Relaxed point defects in Co5Ni7 (Cmmm)

Each is one defect in a periodic cell, named by the atoms that it adds and removes. Nearby atoms may have rearranged, and its site needn't be the most stable one. Unless it was free, the lattice is the bulk crystal's, which may come from another functional.

One Ni vacancy (Co35Ni48, net moment 98.7 μB), relaxed in r2SCAN:
83
Lattice="-9.8097 0 3.5138 -2.4524 -7.3719 7.0276 -4.9048 0 14.0551" pbc="T T T"
Ni -1.22 -1.226 1.753
Ni -2.451 -2.467 3.523
Ni -7.356 -0.002 3.517
Co -4.898 -0.008 3.523
Ni -2.452 -0.007 3.518
Co -6.131 -3.69 5.274
Co -3.667 -3.668 5.3
Ni -8.592 -1.223 5.274
Ni -6.117 -1.227 5.276
Ni -3.666 -1.24 5.296
Co -2.452 -7.356 7.028
Co -7.361 -4.91 7.031
Ni -4.907 -4.912 7.03
Co -2.452 -4.871 7.028
Co -9.812 -2.467 7.03
Ni -7.345 -2.464 7.031
Co -4.879 -2.469 7.03
Co -9.815 -0.004 7.036
Co -4.894 -0.004 7.028
Ni -2.452 -0.022 7.028
Ni -8.575 -6.155 8.786
Ni -6.139 -6.155 8.783
Ni -3.671 -6.148 8.783
Co -11.048 -3.669 8.812
Co -8.582 -3.691 8.783
Co -6.132 -3.691 8.786
Co -3.667 -3.669 8.757
Ni -11.046 -1.24 8.809
Ni -8.596 -1.224 8.785
Ni -6.118 -1.224 8.784
Ni -3.668 -1.24 8.76
Ni -9.807 -4.912 10.539
Co -7.353 -4.91 10.538
Ni -4.898 -4.909 10.534
Co -9.835 -2.469 10.539
Ni -7.37 -2.464 10.538
Co -4.903 -2.467 10.539
Co -9.821 -0.004 10.541
Co -4.899 -0.004 10.532
Ni -6.135 -6.152 12.299
Ni -11.045 -6.145 12.298
Ni -8.576 -6.149 12.3
Co -11.048 -3.668 12.269
Co -8.584 -3.69 12.295
Co -6.13 -3.686 12.293
Ni -11.049 -1.24 12.273
Ni -8.598 -1.227 12.293
Ni -6.123 -1.223 12.295
Ni -9.816 -4.903 14.046
Ni -12.263 -2.467 14.046
Ni -7.359 -2.463 14.049
Co -9.817 -0.008 14.046
Ni -9.808 -7.369 14.056
Co -12.261 -4.908 14.056
Co -7.36 -4.906 14.051
Ni -4.905 -4.916 14.055
Co -9.814 -2.466 14.05
Co -4.905 -2.473 14.055
Ni -12.263 -0.007 14.051
Ni -7.359 -0.002 14.051
Ni -13.481 -6.151 15.813
Ni -6.138 -6.151 15.811
Ni -11.042 -6.143 15.814
Ni -8.577 -6.143 15.81
Co -13.487 -3.685 15.812
Co -11.035 -3.685 15.814
Co -8.585 -3.685 15.81
Co -6.132 -3.685 15.812
Ni -13.495 -1.226 15.816
Ni -11.029 -1.23 15.816
Ni -8.591 -1.23 15.808
Ni -9.811 -7.369 17.568
Co -12.259 -4.906 17.573
Ni -9.803 -4.903 17.578
Co -7.358 -4.908 17.568
Ni -12.261 -2.463 17.575
Co -9.805 -2.466 17.574
Ni -13.484 -6.152 19.325
Ni -11.044 -6.149 19.324
Ni -8.574 -6.145 19.326
Co -13.489 -3.686 19.331
Ni -14.721 -4.909 21.09
Ni -15.948 -6.148 22.841

One Co vacancy (Co34Ni49, net moment 97.3 μB), relaxed in r2SCAN:
83
Lattice="-9.8097 0 3.5138 -2.4524 -7.3719 7.0276 -4.9048 0 14.0551" pbc="T T T"
Ni -1.219 -1.224 1.761
Ni -2.452 -2.47 3.514
Co -4.905 -0.007 3.513
Co -6.13 -3.687 5.272
Co -3.68 -3.688 5.275
Ni -8.59 -1.22 5.273
Ni -6.122 -1.224 5.274
Ni -3.679 -1.227 5.272
Co -2.452 -7.345 7.028
Co -7.333 -4.906 7.028
Ni -4.864 -4.916 7.03
Co -9.819 -2.473 7.042
Ni -7.359 -2.459 7.029
Co -4.891 -2.479 7.029
Ni -2.452 -2.51 7.028
Co -4.906 0 7.026
Ni -2.452 -0.009 7.028
Ni -8.581 -6.148 8.786
Ni -6.134 -6.148 8.783
Ni -3.666 -6.138 8.772
Co -11.033 -3.688 8.787
Co -8.581 -3.687 8.783
Co -6.134 -3.687 8.785
Co -3.681 -3.688 8.782
Ni -11.031 -1.227 8.788
Ni -8.591 -1.221 8.79
Ni -6.123 -1.221 8.779
Ni -3.684 -1.227 8.78
Ni -9.817 -7.364 10.54
Ni -4.903 -7.371 10.537
Ni -9.851 -4.916 10.538
Co -7.382 -4.906 10.541
Ni -4.909 -4.909 10.539
Co -9.823 -2.479 10.54
Ni -7.355 -2.459 10.539
Co -4.895 -2.473 10.526
Co -9.809 0 10.543
Ni -11.052 -6.136 12.282
Ni -8.584 -6.146 12.293
Ni -6.14 -6.146 12.295
Co -11.035 -3.688 12.294
Co -8.585 -3.687 12.297
Co -6.133 -3.685 12.297
Ni -11.035 -1.227 12.297
Ni -8.593 -1.224 12.295
Ni -6.124 -1.22 12.296
Co -12.262 -4.914 14.041
Co -9.82 -2.474 14.041
Co -12.264 -7.366 14.052
Ni -9.814 -7.366 14.052
Ni -9.812 -4.91 14.051
Co -7.355 -4.909 14.051
Ni -4.905 -4.912 14.055
Ni -12.262 -2.47 14.055
Ni -7.359 -2.463 14.052
Co -4.905 -2.427 14.055
Co -9.809 -0.007 14.056
Ni -13.482 -6.146 15.811
Ni -11.044 -6.144 15.813
Ni -8.575 -6.144 15.811
Ni -6.137 -6.146 15.813
Co -13.489 -3.685 15.813
Co -11.035 -3.689 15.814
Co -8.584 -3.689 15.81
Co -6.13 -3.685 15.811
Ni -13.495 -1.224 15.808
Ni -11.03 -1.229 15.811
Ni -8.59 -1.229 15.813
Ni -9.806 -7.366 17.572
Co -7.356 -7.366 17.572
Co -12.265 -4.909 17.573
Ni -9.807 -4.91 17.573
Co -7.357 -4.914 17.583
Ni -12.26 -2.463 17.572
Co -9.8 -2.474 17.583
Ni -13.479 -6.146 19.329
Ni -11.035 -6.146 19.331
Ni -8.567 -6.136 19.343
Co -13.487 -3.685 19.327
Ni -14.716 -7.371 21.087
Ni -9.803 -7.364 21.084
Ni -14.711 -4.909 21.085
Ni -15.953 -6.138 22.852
